Relaxed structures: FrPbBi

Films of FrPbBi with (010) faces were cut to different thicknesses. Each has the bulk's composition, and bare surfaces. Indices refer to the conventional cell of the ordered crystal (Imm2). On the cubic axes of the simpler crystal in which Pb and Bi aren't told apart, (010) is of the type {110}. The in-plane lattice was held at the bulk's, and all atoms relaxed.

FrPbBi (Imm2), relaxed in optPBE-vdW (VASP):
{"group": "Imm2", "cell": {"a": 7.189, "b": 7.398, "c": 10.329}, "sites": [["Bi", "4c", 0.2154, 0, 0.6125], ["Fr", "2a", 0, 0, 0.001], ["Fr", "2b", 0, 0.5, 0.7482], ["Pb", "4d", 0, 0.2165, 0.3943]]}

The (010) surface of FrPbBi (Imm2), 7.2 Å film, relaxed in HSE06 (VASP):
12
Lattice="10.4281 0 0 0 7.2713 0 0 0 19.7497" pbc="T T F"
Pb 9.528 3.636 6.78
Fr 8.049 0 7.846
Fr 4.973 3.636 7.832
Bi 1.118 2.124 8.465
Bi 1.118 5.147 8.465
Pb 4.026 0 9.844
Pb 9.24 3.636 9.906
Bi 6.332 1.512 11.285
Bi 6.332 5.76 11.285
Fr 10.187 0 11.918
Fr 2.835 3.636 11.904
Pb 4.314 0 12.969

The (010) surface of FrPbBi (Imm2), 7.2 Å film, relaxed in PBEsol (VASP):
12
Lattice="9.974 0 0 0 6.8761 0 0 0 19.7497" pbc="T T F"
Pb 9.128 3.438 6.73
Fr 4.79 3.438 7.788
Fr 7.566 0 7.858
Bi 1.13 1.874 8.432
Bi 1.13 5.002 8.432
Pb 8.8 3.438 9.849
Pb 3.813 0 9.901
Bi 6.117 1.564 11.317
Bi 6.117 5.312 11.317
Fr 2.579 3.438 11.891
Fr 9.777 0 11.962
Pb 4.141 0 13.02

The (010) surface of FrPbBi (Imm2), 7.2 Å film, relaxed in r2SCAN (VASP):
12
Lattice="10.3485 0 0 0 7.1672 0 0 0 19.7497" pbc="T T F"
Pb 9.438 3.584 6.726
Fr 4.965 3.584 7.829
Fr 7.927 0 7.851
Bi 1.126 2.052 8.388
Bi 1.126 5.115 8.388
Pb 4.011 0 9.895
Pb 9.185 3.584 9.855
Bi 6.3 1.532 11.362
Bi 6.3 5.635 11.362
Fr 10.139 0 11.921
Fr 2.752 3.584 11.899
Pb 4.263 0 13.024

The (010) surface of FrPbBi (Imm2), 7.2 Å film, relaxed in optPBE-vdW (VASP):
12
Lattice="10.325 0 0 0 7.1953 0 0 0 19.7497" pbc="T T F"
Pb 9.418 3.598 6.655
Fr 7.878 0 7.845
Fr 4.971 3.598 7.819
Bi 1.141 2.037 8.365
Bi 1.141 5.158 8.365
Pb 9.139 3.598 9.847
Pb 3.977 0 9.903
Bi 6.304 1.561 11.385
Bi 6.304 5.635 11.385
Fr 10.134 0 11.931
Fr 2.716 3.598 11.905
Pb 4.256 0 13.094

The (010) surface of FrPbBi (Imm2), 10.8 Å film, relaxed in optPBE-vdW (VASP):
18
Lattice="10.325 0 0 0 7.1953 0 0 0 23.336" pbc="T T F"
Pb 9.428 3.598 6.307
Fr 7.873 0 7.857
Fr 5.02 3.598 7.961
Bi 1.129 2.04 8.058
Bi 1.129 5.156 8.058
Pb 9.146 3.598 9.541
Pb 4.083 0 10.092
Fr 10.299 0 11.668
Bi 6.343 1.559 11.668
Fr 2.467 3.598 11.668
Bi 6.343 5.636 11.668
Pb 4.083 0 13.244
Pb 9.146 3.598 13.795
Bi 1.129 2.04 15.278
Bi 1.129 5.156 15.278
Fr 5.02 3.598 15.375
Fr 7.873 0 15.479
Pb 9.428 3.598 17.029

The (010) surface of FrPbBi (Imm2), 14.3 Å film, relaxed in HSE06 (VASP):
24
Lattice="10.4281 0 0 0 7.2713 0 0 0 26.9223" pbc="T T F"
Pb 9.546 3.636 6.425
Fr 8.054 0 7.806
Fr 5.033 3.636 7.86
Bi 1.12 2.127 8.135
Bi 1.12 5.145 8.135
Pb 9.265 3.636 9.58
Pb 4.132 0 9.873
Bi 6.351 1.513 11.439
Bi 6.351 5.758 11.439
Fr 10.419 0 11.725
Fr 2.511 3.636 11.707
Pb 4.149 0 12.982
Pb 9.363 3.636 13.94
Fr 7.725 0 15.215
Fr 5.205 3.636 15.197
Bi 1.137 2.123 15.483
Bi 1.137 5.148 15.483
Pb 9.346 3.636 17.049
Pb 4.051 0 17.342
Bi 6.334 1.509 18.787
Bi 6.334 5.762 18.787
Fr 10.247 0 19.062
Fr 2.84 3.636 19.116
Pb 4.332 0 20.497

The (010) surface of FrPbBi (Imm2), 14.3 Å film, relaxed in PBEsol (VASP):
24
Lattice="9.974 0 0 0 6.8761 0 0 0 26.9223" pbc="T T F"
Pb 9.151 3.438 6.524
Fr 7.583 0 7.889
Fr 4.837 3.438 7.873
Bi 1.134 1.877 8.255
Bi 1.134 4.999 8.255
Pb 8.811 3.438 9.675
Pb 3.9 0 9.944
Bi 6.133 1.559 11.503
Bi 6.133 5.317 11.503
Fr 2.402 3.438 11.738
Fr 9.94 0 11.783
Pb 3.932 0 13.06
Pb 8.919 3.438 13.862
Fr 4.953 3.438 15.139
Fr 7.389 0 15.185
Bi 1.146 1.879 15.419
Bi 1.146 4.997 15.419
Pb 8.887 3.438 16.979
Pb 3.824 0 17.248
Bi 6.12 1.561 18.667
Bi 6.12 5.315 18.667
Fr 9.824 0 19.049
Fr 2.596 3.438 19.033
Pb 4.164 0 20.398

The (010) surface of FrPbBi (Imm2), 14.3 Å film, relaxed in r2SCAN (VASP):
24
Lattice="10.3485 0 0 0 7.1672 0 0 0 26.9223" pbc="T T F"
Pb 9.469 3.584 6.422
Fr 7.949 0 7.806
Fr 5.003 3.584 7.838
Bi 1.13 2.053 8.124
Bi 1.13 5.114 8.124
Pb 9.196 3.584 9.574
Pb 4.094 0 9.883
Bi 6.314 1.53 11.454
Bi 6.314 5.637 11.454
Fr 10.333 0 11.731
Fr 2.495 3.584 11.706
Pb 4.107 0 12.994
Pb 9.281 3.584 13.928
Fr 7.67 0 15.217
Fr 5.158 3.584 15.191
Bi 1.139 2.053 15.468
Bi 1.139 5.114 15.468
Pb 9.268 3.584 17.039
Pb 4.022 0 17.348
Bi 6.304 1.53 18.799
Bi 6.304 5.637 18.799
Fr 10.177 0 19.085
Fr 2.775 3.584 19.116
Pb 4.294 0 20.501

The (010) surface of FrPbBi (Imm2), 14.3 Å film, relaxed in optPBE-vdW (VASP):
24
Lattice="10.325 0 0 0 7.1953 0 0 0 26.9223" pbc="T T F"
Pb 9.444 3.598 6.361
Fr 7.899 0 7.794
Fr 5.02 3.598 7.811
Bi 1.146 2.039 8.105
Bi 1.146 5.156 8.105
Pb 9.15 3.598 9.581
Pb 4.058 0 9.868
Bi 6.316 1.559 11.471
Bi 6.316 5.636 11.471
Fr 10.309 0 11.718
Fr 2.503 3.598 11.694
Pb 4.071 0 13.044
Pb 9.233 3.598 13.878
Fr 7.665 0 15.228
Fr 5.147 3.598 15.204
Bi 1.153 2.039 15.451
Bi 1.153 5.157 15.451
Pb 9.221 3.598 17.054
Pb 3.988 0 17.341
Bi 6.309 1.559 18.817
Bi 6.309 5.637 18.817
Fr 10.183 0 19.112
Fr 2.737 3.598 19.129
Pb 4.282 0 20.561
